Relaxed surfaces of Ba4Ir2O9 (P-3m1)

Miller indices refer to the conventional cell with roughly a = 5.9 Å, c = 8.2 Å. A slab's termination, or an adsorbate's site, needn't be the most stable one. Unless it was free, the lattice is the bulk crystal's, which may come from another functional.

A (01-12) slab (16 Ba, 8 Ir and 36 O atoms, net moment 17.9 μB), relaxed in r2SCAN with the first 22 atoms held:
60
Lattice="5.8545 0 0 0 12.9406 0 0 0 28.3995" pbc="T T F"
Ba 2.927 10.642 11.945
O 0 10.769 11.988
Ba 2.927 1.476 12.625
Ba 0 7.946 12.625
O 2.927 7.946 12.625
O 0 5.123 13.261
Ba 2.927 5.251 13.304
O 1.354 12.607 13.445
O 4.5 12.607 13.445
Ir 0 11.324 13.805
O 1.464 9.933 14.2
O 4.391 9.933 14.2
Ir 2.927 8.541 14.595
O 1.573 7.258 14.954
O 4.281 7.258 14.954
Ba 0 1.674 15.095
O 2.927 1.801 15.138
Ba 0 5.449 15.775
O 0 11.919 15.775
Ba 2.927 11.919 15.775
O 2.927 9.096 16.411
Ba 0 9.224 16.454
O 0.991 12.887 8.317
O 2.895 6.779 8.847
Ba 5.812 6.893 8.939
O 2.78 1.745 9.243
O 2.612 10.972 9.199
Ir 2.617 12.809 9.202
O 5.778 4.356 9.455
Ba 5.697 10.736 9.461
Ba 2.86 4.241 9.603
Ba 5.7 1.76 9.776
O 1.447 8.603 10.332
O 4.301 8.651 10.293
O 4.137 12.74 10.354
Ir 2.892 7.435 10.643
O 1.483 6.015 11.121
O 4.357 6.076 11.121
Ir 5.818 4.652 11.423
O 1.301 3.297 11.675
O 4.407 3.375 11.706
O 1.479 3.55 16.693
O 4.228 3.628 16.725
Ir 2.891 2.272 16.976
O 1.43 0.848 17.279
O 4.41 0.909 17.278
Ir 5.819 12.43 17.756
O 1.21 7.125 18.046
O 1.373 11.214 18.107
O 4.374 11.263 18.068
Ba 2.773 5.164 18.623
Ba 5.787 2.684 18.797
O 2.851 2.568 18.944
Ba 2.769 9.129 18.938
O 5.707 5.18 19.156
Ir 5.544 7.056 19.198
O 5.539 8.893 19.2
Ba 2.885 0.031 19.461
O 5.822 0.146 19.552
O 3.918 6.978 20.083

A (01-12) slab (16 Ba, 8 Ir and 36 O atoms, net moment 12 μB), relaxed in r2SCAN with the first 22 atoms held:
60
Lattice="5.8545 0 0 0 12.9406 0 0 0 28.0043" pbc="T T F"
O 1.354 3.285 11.804
O 4.5 3.285 11.804
Ba 2.927 10.642 11.945
O 0 10.769 11.988
Ba 2.927 1.476 12.625
Ba 0 7.946 12.625
O 2.927 7.946 12.625
O 0 5.123 13.261
Ba 2.927 5.251 13.304
O 1.354 12.607 13.445
O 4.5 12.607 13.445
Ir 0 11.324 13.805
O 1.464 9.933 14.2
O 4.391 9.933 14.2
Ir 2.927 8.541 14.595
O 1.573 7.258 14.954
O 4.281 7.258 14.954
Ba 0 1.674 15.095
O 2.927 1.801 15.138
Ba 0 5.449 15.775
O 0 11.919 15.775
Ba 2.927 11.919 15.775
O 3.861 12.898 7.4
O 1.097 12.84 8.537
Ir 2.928 12.792 8.823
O 2.897 6.662 8.853
Ba 5.834 6.778 8.949
O 2.592 11.01 9.224
O 2.665 1.587 9.538
O 5.827 4.205 9.495
Ba 5.757 10.594 9.464
Ba 2.9 4.154 9.661
Ba 5.809 1.669 10.059
O 1.468 8.571 10.281
O 4.312 8.588 10.259
O 4.042 12.637 10.333
Ir 2.903 7.378 10.639
O 1.489 5.984 11.113
O 4.35 5.997 11.109
Ir 5.848 4.615 11.452
O 2.892 9.142 16.413
Ba 5.843 9.214 16.394
O 1.589 3.644 16.748
O 4.355 3.614 16.742
Ir 2.955 2.268 17
O 1.453 0.893 17.308
O 4.424 0.868 17.309
Ir 0.025 12.448 17.777
O 4.763 7.286 18.162
O 1.425 11.19 18.151
O 4.501 11.173 18.173
Ba 2.97 5.155 18.419
Ba 0.048 2.679 18.829
Ba 2.976 9.291 18.863
O 2.992 2.674 18.994
Ir 0.208 6.95 19.421
Ba 2.956 0.096 19.47
O 0.032 0.194 19.582
O 0.518 5.168 19.6
O 0.954 8.245 20.362
